Relaxed structures: MgCdSe2

Biaxial strain was applied to MgCdSe2 in the (001) plane. Positive strain is tensile. The atoms and the rest of the lattice relaxed, so that the only stress is the imposed one.

MgCdSe2 (P-4m2), relaxed in TM (VASP):
{"group": "P-4m2", "cell": {"a": 4.262, "c": 5.975}, "sites": [["Cd", "1c", 0.5, 0.5, 0.5], ["Mg", "1a", 0, 0, 0], ["Se", "2g", 0, 0.5, 0.2378]]}

MgCdSe2 (P-4m2), -1.2% biaxial strain in the (001) plane, relaxed in r2SCAN (VASP):
{"group": "P-4m2", "cell": {"a": 4.227, "c": 6.11}, "sites": [["Cd", "1c", 0.5, 0.5, 0.5], ["Mg", "1a", 0, 0, 0], ["Se", "2g", 0, 0.5, 0.2382]]}

MgCdSe2 (P-4m2), -1.2% biaxial strain in the (001) plane, relaxed in PBEsol (Quantum ESPRESSO):
{"group": "P-4m2", "cell": {"a": 4.214, "c": 6.074}, "sites": [["Cd", "1c", 0.5, 0.5, 0.5], ["Mg", "1a", 0, 0, 0], ["Se", "2g", 0, 0.5, 0.2409]]}

MgCdSe2 (P-4m2), -1.2% biaxial strain in the (001) plane, relaxed in WC (GPAW):
{"group": "P-4m2", "cell": {"a": 4.21, "c": 6.067}, "sites": [["Cd", "1c", 0.5, 0.5, 0.5], ["Mg", "1a", 0, 0, 0], ["Se", "2g", 0, 0.5, 0.2417]]}

MgCdSe2 (P-4m2), -1.2% biaxial strain in the (001) plane, relaxed in TM (VASP):
{"group": "P-4m2", "cell": {"a": 4.211, "c": 6.085}, "sites": [["Cd", "1c", 0.5, 0.5, 0.5], ["Mg", "1a", 0, 0, 0], ["Se", "2g", 0, 0.5, 0.2382]]}

MgCdSe2 (P-4m2), -1.2% biaxial strain in the (001) plane, relaxed in LDA (SIESTA):
{"group": "P-4m2", "cell": {"a": 4.201, "c": 6.046}, "sites": [["Cd", "1c", 0.5, 0.5, 0.5], ["Mg", "1a", 0, 0, 0], ["Se", "2g", 0, 0.5, 0.2415]]}

MgCdSe2 (P-4m2), -2.4% biaxial strain in the (001) plane, relaxed in r2SCAN (VASP):
{"group": "P-4m2", "cell": {"a": 4.176, "c": 6.209}, "sites": [["Cd", "1c", 0.5, 0.5, 0.5], ["Mg", "1a", 0, 0, 0], ["Se", "2g", 0, 0.5, 0.2385]]}

MgCdSe2 (P-4m2), -2.4% biaxial strain in the (001) plane, relaxed in PBEsol (Quantum ESPRESSO):
{"group": "P-4m2", "cell": {"a": 4.163, "c": 6.175}, "sites": [["Cd", "1c", 0.5, 0.5, 0.5], ["Mg", "1a", 0, 0, 0], ["Se", "2g", 0, 0.5, 0.2412]]}

MgCdSe2 (P-4m2), -2.4% biaxial strain in the (001) plane, relaxed in WC (GPAW):
{"group": "P-4m2", "cell": {"a": 4.159, "c": 6.169}, "sites": [["Cd", "1c", 0.5, 0.5, 0.5], ["Mg", "1a", 0, 0, 0], ["Se", "2g", 0, 0.5, 0.242]]}

MgCdSe2 (P-4m2), -2.4% biaxial strain in the (001) plane, relaxed in TM (VASP):
{"group": "P-4m2", "cell": {"a": 4.16, "c": 6.19}, "sites": [["Cd", "1c", 0.5, 0.5, 0.5], ["Mg", "1a", 0, 0, 0], ["Se", "2g", 0, 0.5, 0.2385]]}

MgCdSe2 (P-4m2), -2.4% biaxial strain in the (001) plane, relaxed in LDA (SIESTA):
{"group": "P-4m2", "cell": {"a": 4.15, "c": 6.148}, "sites": [["Cd", "1c", 0.5, 0.5, 0.5], ["Mg", "1a", 0, 0, 0], ["Se", "2g", 0, 0.5, 0.2417]]}

MgCdSe2 (P-4m2), -3.6% biaxial strain in the (001) plane, relaxed in r2SCAN (VASP):
{"group": "P-4m2", "cell": {"a": 4.125, "c": 6.306}, "sites": [["Cd", "1c", 0.5, 0.5, 0.5], ["Mg", "1a", 0, 0, 0], ["Se", "2g", 0, 0.5, 0.2387]]}

MgCdSe2 (P-4m2), -3.6% biaxial strain in the (001) plane, relaxed in PBEsol (Quantum ESPRESSO):
{"group": "P-4m2", "cell": {"a": 4.112, "c": 6.273}, "sites": [["Cd", "1c", 0.5, 0.5, 0.5], ["Mg", "1a", 0, 0, 0], ["Se", "2g", 0, 0.5, 0.2414]]}

MgCdSe2 (P-4m2), -3.6% biaxial strain in the (001) plane, relaxed in WC (GPAW):
{"group": "P-4m2", "cell": {"a": 4.108, "c": 6.268}, "sites": [["Cd", "1c", 0.5, 0.5, 0.5], ["Mg", "1a", 0, 0, 0], ["Se", "2g", 0, 0.5, 0.2422]]}

MgCdSe2 (P-4m2), -3.6% biaxial strain in the (001) plane, relaxed in TM (VASP):
{"group": "P-4m2", "cell": {"a": 4.109, "c": 6.291}, "sites": [["Cd", "1c", 0.5, 0.5, 0.5], ["Mg", "1a", 0, 0, 0], ["Se", "2g", 0, 0.5, 0.2388]]}

MgCdSe2 (P-4m2), -3.6% biaxial strain in the (001) plane, relaxed in LDA (SIESTA):
{"group": "P-4m2", "cell": {"a": 4.099, "c": 6.247}, "sites": [["Cd", "1c", 0.5, 0.5, 0.5], ["Mg", "1a", 0, 0, 0], ["Se", "2g", 0, 0.5, 0.2419]]}

MgCdSe2 (P-4m2), -3.6% biaxial strain in the (001) plane, other dimensions held, relaxed in r2SCAN (VASP):
{"group": "P-4m2", "cell": {"a": 4.125, "c": 6.007}, "sites": [["Cd", "1c", 0.5, 0.5, 0.5], ["Mg", "1a", 0, 0, 0], ["Se", "2g", 0, 0.5, 0.2371]]}

MgCdSe2 (P-4m2), -3.6% biaxial strain in the (001) plane, other dimensions held, relaxed in PBEsol (Quantum ESPRESSO):
{"group": "P-4m2", "cell": {"a": 4.112, "c": 5.969}, "sites": [["Cd", "1c", 0.5, 0.5, 0.5], ["Mg", "1a", 0, 0, 0], ["Se", "2g", 0, 0.5, 0.2396]]}

MgCdSe2 (P-4m2), -3.6% biaxial strain in the (001) plane, other dimensions held, relaxed in WC (GPAW):
{"group": "P-4m2", "cell": {"a": 4.108, "c": 5.962}, "sites": [["Cd", "1c", 0.5, 0.5, 0.5], ["Mg", "1a", 0, 0, 0], ["Se", "2g", 0, 0.5, 0.2403]]}

MgCdSe2 (P-4m2), -3.6% biaxial strain in the (001) plane, other dimensions held, relaxed in TM (VASP):
{"group": "P-4m2", "cell": {"a": 4.109, "c": 5.975}, "sites": [["Cd", "1c", 0.5, 0.5, 0.5], ["Mg", "1a", 0, 0, 0], ["Se", "2g", 0, 0.5, 0.2371]]}

MgCdSe2 (P-4m2), -3.6% biaxial strain in the (001) plane, other dimensions held, relaxed in LDA (SIESTA):
{"group": "P-4m2", "cell": {"a": 4.099, "c": 5.942}, "sites": [["Cd", "1c", 0.5, 0.5, 0.5], ["Mg", "1a", 0, 0, 0], ["Se", "2g", 0, 0.5, 0.2399]]}
